Relaxed surfaces of Zn2SnGeN4 (Pmn21)

Miller indices refer to the conventional cell with roughly a = 6.6 Å, b = 5.8 Å, c = 5.4 Å. A slab's termination, or an adsorbate's site, needn't be the most stable one. Unless it was free, the lattice is the bulk crystal's, which may come from another functional.

A (010) slab with CO added as an adsorbate (1 C, 8 Ge, 32 N, 1 O, 8 Sn and 16 Zn atoms), relaxed in r2SCAN with the first 32 atoms held:
66
Lattice="5.3347 6.487 0 -5.3347 6.487 0 0 0 23.7912" pbc="T T F"
N 0.644 1.521 5.926
N 0.644 4.966 5.926
N 0.644 8.008 5.926
N 0.644 11.453 5.926
Zn -2.791 4.895 6.165
Zn 2.544 4.895 6.165
Zn -2.791 8.08 6.165
Zn 2.544 8.08 6.165
Sn 0.022 3.244 6.819
Ge -5.301 6.487 6.761
N -1.843 6.487 6.808
Ge 0.034 6.487 6.761
N 3.492 6.487 6.808
Sn 0.022 9.731 6.819
N -2.051 3.244 6.991
N -2.051 9.731 6.991
N -4.732 6.487 8.596
N 0.603 6.487 8.596
N 0.804 3.244 8.776
Ge 2.657 3.244 8.797
Sn -2.665 6.487 8.752
Sn 2.67 6.487 8.752
N 0.804 9.731 8.776
Ge 2.657 9.731 8.797
Zn 0.023 1.617 9.673
N -2.022 4.755 9.673
N 3.312 4.755 9.673
Zn 0.023 4.87 9.673
Zn 0.023 8.104 9.673
N -2.022 8.219 9.673
N 3.312 8.219 9.673
Zn 0.023 11.357 9.673
N 0.641 1.52 11.622
Zn -2.644 4.861 11.617
Zn 2.688 4.86 11.615
N 0.644 4.976 11.617
N 0.644 7.995 11.619
Zn -2.648 8.113 11.619
Zn 2.69 8.114 11.616
N 0.646 11.464 11.615
N -1.865 6.487 12.514
Ge -0.012 6.482 12.5
N 3.475 6.485 12.511
Ge 5.329 6.489 12.491
Sn 0.009 9.73 12.535
Sn -0.003 3.256 12.552
N -2.069 3.243 12.698
N -2.059 9.733 12.697
N -4.715 6.478 14.299
N 0.607 6.477 14.295
Ge -2.629 3.25 14.533
N 0.819 3.241 14.481
Sn -2.635 6.471 14.472
Sn 2.679 6.49 14.454
Ge -2.641 9.718 14.521
N 0.823 9.734 14.486
Zn -0.126 1.641 15.107
Zn -0.124 8.134 15.108
Zn -0.137 11.322 15.122
Zn -0.063 4.844 15.303
N -2.013 4.759 15.373
N 3.289 4.764 15.373
N -2.025 8.203 15.367
N 3.308 8.204 15.366
C 0.9 4.868 17.213
O 1.304 4.708 18.249

A (010) slab (8 Ge, 32 N, 8 Sn and 16 Zn atoms), relaxed in HSE06+D4 with the first 32 atoms held:
64
Lattice="5.3347 6.487 0 -5.3347 6.487 0 0 0 23.7912" pbc="T T F"
N 0.644 1.521 5.926
N 0.644 4.966 5.926
N 0.644 8.008 5.926
N 0.644 11.453 5.926
Zn -2.791 4.895 6.165
Zn 2.544 4.895 6.165
Zn -2.791 8.08 6.165
Zn 2.544 8.08 6.165
Sn 0.022 3.244 6.819
Ge -5.301 6.487 6.761
N -1.843 6.487 6.808
Ge 0.034 6.487 6.761
N 3.492 6.487 6.808
Sn 0.022 9.731 6.819
N -2.051 3.244 6.991
N -2.051 9.731 6.991
N -4.732 6.487 8.596
N 0.603 6.487 8.596
N 0.804 3.244 8.776
Ge 2.657 3.244 8.797
Sn -2.665 6.487 8.752
Sn 2.67 6.487 8.752
N 0.804 9.731 8.776
Ge 2.657 9.731 8.797
Zn 0.023 1.617 9.673
N -2.022 4.755 9.673
N 3.312 4.755 9.673
Zn 0.023 4.87 9.673
Zn 0.023 8.104 9.673
N -2.022 8.219 9.673
N 3.312 8.219 9.673
Zn 0.023 11.357 9.673
N 0.638 1.513 11.611
Zn -2.649 4.862 11.604
Zn 2.686 4.862 11.604
N 0.638 4.974 11.611
N 0.638 8 11.611
Zn -2.649 8.112 11.604
Zn 2.686 8.112 11.604
N 0.638 11.461 11.611
Sn -0.003 3.244 12.505
N -1.86 6.487 12.489
Ge -0.013 6.487 12.47
N 3.475 6.487 12.489
Ge 5.321 6.487 12.47
Sn -0.003 9.731 12.505
N -2.056 3.244 12.661
N -2.056 9.731 12.661
N -4.713 6.487 14.261
N 0.622 6.487 14.261
N 0.821 3.244 14.428
Sn -2.65 6.487 14.42
Sn 2.684 6.487 14.42
N 0.821 9.731 14.428
Ge -2.64 3.244 14.474
Ge -2.64 9.731 14.474
Zn -0.123 1.651 15.081
Zn -0.123 4.836 15.081
Zn -0.123 8.138 15.081
Zn -0.123 11.323 15.081
N -2.03 4.768 15.293
N 3.305 4.768 15.293
N -2.03 8.206 15.293
N 3.305 8.206 15.293

A (010) slab with CO added as an adsorbate (1 C, 8 Ge, 32 N, 1 O, 8 Sn and 16 Zn atoms), relaxed in HSE06+D4 with the first 32 atoms held:
66
Lattice="5.3347 6.487 0 -5.3347 6.487 0 0 0 23.7912" pbc="T T F"
N 0.644 1.521 5.926
N 0.644 4.966 5.926
N 0.644 8.008 5.926
N 0.644 11.453 5.926
Zn -2.791 4.895 6.165
Zn 2.544 4.895 6.165
Zn -2.791 8.08 6.165
Zn 2.544 8.08 6.165
Sn 0.022 3.244 6.819
Ge -5.301 6.487 6.761
N -1.843 6.487 6.808
Ge 0.034 6.487 6.761
N 3.492 6.487 6.808
Sn 0.022 9.731 6.819
N -2.051 3.244 6.991
N -2.051 9.731 6.991
N -4.732 6.487 8.596
N 0.603 6.487 8.596
N 0.804 3.244 8.776
Ge 2.657 3.244 8.797
Sn -2.665 6.487 8.752
Sn 2.67 6.487 8.752
N 0.804 9.731 8.776
Ge 2.657 9.731 8.797
Zn 0.023 1.617 9.673
N -2.022 4.755 9.673
N 3.312 4.755 9.673
Zn 0.023 4.87 9.673
Zn 0.023 8.104 9.673
N -2.022 8.219 9.673
N 3.312 8.219 9.673
Zn 0.023 11.357 9.673
N 0.64 1.512 11.608
Zn -2.652 4.862 11.604
Zn 2.686 4.861 11.602
N 0.638 4.977 11.611
N 0.638 8 11.61
Zn -2.648 8.111 11.603
Zn 2.684 8.114 11.6
N 0.635 11.454 11.614
Sn 0.004 3.244 12.501
N -1.862 6.486 12.49
Ge -0.015 6.492 12.475
N 3.478 6.49 12.485
Ge 5.326 6.485 12.466
Sn -0.007 9.72 12.515
N -2.05 3.241 12.662
N -2.059 9.731 12.664
N -4.711 6.496 14.26
N 0.615 6.493 14.256
N 0.822 3.24 14.43
Sn -2.642 6.5 14.424
Sn 2.676 6.484 14.404
N 0.819 9.734 14.423
Ge -2.646 3.252 14.465
Ge -2.635 9.725 14.479
Zn -0.136 1.652 15.076
Zn -0.124 4.837 15.064
Zn -0.125 11.33 15.062
Zn -0.074 8.134 15.22
N -2.031 4.77 15.297
N 3.303 4.772 15.296
N -2.02 8.211 15.303
N 3.285 8.207 15.303
C 0.976 8.098 17.191
O 1.431 8.216 18.205
